Relaxed crystal structures

LiAlVO4 (Imma), relaxed in r2SCAN+U:
{"group": "Imma", "cell": {"a": 5.719, "b": 5.804, "c": 8.067}, "sites": [["Li", "4e", 0, 0.25, 0.6288], ["Al", "4c", 0.25, 0.25, 0.25], ["V", "4a", 0, 0, 0], ["O", "8h", 0, 0.0306, 0.2344], ["O", "8i", 0.2296, 0.25, 0.0154]]}

V3O5 (P2/c), relaxed in HSE06:
{"group": "P2/c", "cell": {"a": 10.011, "b": 5.052, "c": 6.961, "beta": 111.77}, "sites": [["V", "4g", 0.1331, 0.5057, 0.2236], ["V", "4g", 0.6288, 0.0042, 0.2207], ["V", "2a", 0, 0, 0], ["V", "2b", 0.5, 0.5, 0], ["O", "2e", 0, 0.7918, 0.25], ["O", "2f", 0.5, 0.3147, 0.25], ["O", "4g", 0.0819, 0.3506, 0.4437], ["O", "4g", 0.5776, 0.8426, 0.4417], ["O", "4g", 0.1852, 0.8396, 0.6642], ["O", "4g", 0.702, 0.3538, 0.6648]]}

V3O5 (P-1), relaxed in r2SCAN+U:
{"group": "P-1", "cell": {"a": 5.62, "b": 5.637, "c": 6.948, "alpha": 109.64, "beta": 108.93, "gamma": 53.71}, "sites": [["V", "2i", 0.6288, 0.6382, 0.2242], ["V", "2i", 0.6341, 0.6279, 0.7232], ["V", "1a", 0, 0, 0], ["V", "1b", 0, 0, 0.5], ["O", "2i", 0.2005, 0.8075, 0.2515], ["O", "2i", 0.7364, 0.4168, 0.439], ["O", "2i", 0.434, 0.7326, 0.9485], ["O", "2i", 0.3455, 0.0502, 0.6647], ["O", "2i", 0.0258, 0.3471, 0.1613]]}

AlV5O10 (P-1), relaxed in r2SCAN+U:
{"group": "P-1", "cell": {"a": 5.583, "b": 5.598, "c": 6.864, "alpha": 109.43, "beta": 108.99, "gamma": 53.37}, "sites": [["V", "2i", 0.6317, 0.641, 0.2305], ["V", "2i", 0.6307, 0.6292, 0.723], ["V", "1a", 0, 0, 0], ["Al", "1b", 0, 0, 0.5], ["O", "2i", 0.1952, 0.8125, 0.259], ["O", "2i", 0.7444, 0.4017, 0.4385], ["O", "2i", 0.436, 0.7361, 0.9533], ["O", "2i", 0.3267, 0.0546, 0.655], ["O", "2i", 0.0258, 0.3476, 0.162]]}

Al3V5O12 (P1), relaxed in r2SCAN+U:
{"group": "P1", "cell": {"a": 4.949, "b": 5.303, "c": 7.313, "alpha": 84.5, "beta": 89.9, "gamma": 90.78}, "sites": [["V", "1a", 0, 0.292, 0.146], ["V", "1a", -0.0057, 0.6973, 0.3558], ["V", "1a", -0.0027, 0.694, 0.8538], ["V", "1a", 0.5023, 0.1961, 0.8495], ["V", "1a", 0.5016, 0.1957, 0.3535], ["Al", "1a", 0.0064, 0.2865, 0.6487], ["Al", "1a", 0.5001, 0.7871, 0.648], ["Al", "1a", 0.4964, 0.7896, 0.1457], ["O", "1a", 0.3097, 0.4999, 0.2432], ["O", "1a", 0.8646, 0.3327, 0.412], ["O", "1a", 0.8241, 0.6484, 0.0988], ["O", "1a", 0.6985, 0.5033, 0.7366], ["O", "1a", 0.1394, 0.3252, 0.8962], ["O", "1a", 0.1699, 0.6326, 0.6053], ["O", "1a", 0.8003, 0.002, 0.7363], ["O", "1a", 0.3622, 0.8274, 0.9054], ["O", "1a", 0.3318, 0.1314, 0.6015], ["O", "1a", 0.2053, 0.9832, 0.2429], ["O", "1a", 0.6385, 0.8314, 0.4091], ["O", "1a", 0.6542, 0.1296, 0.1007]]}
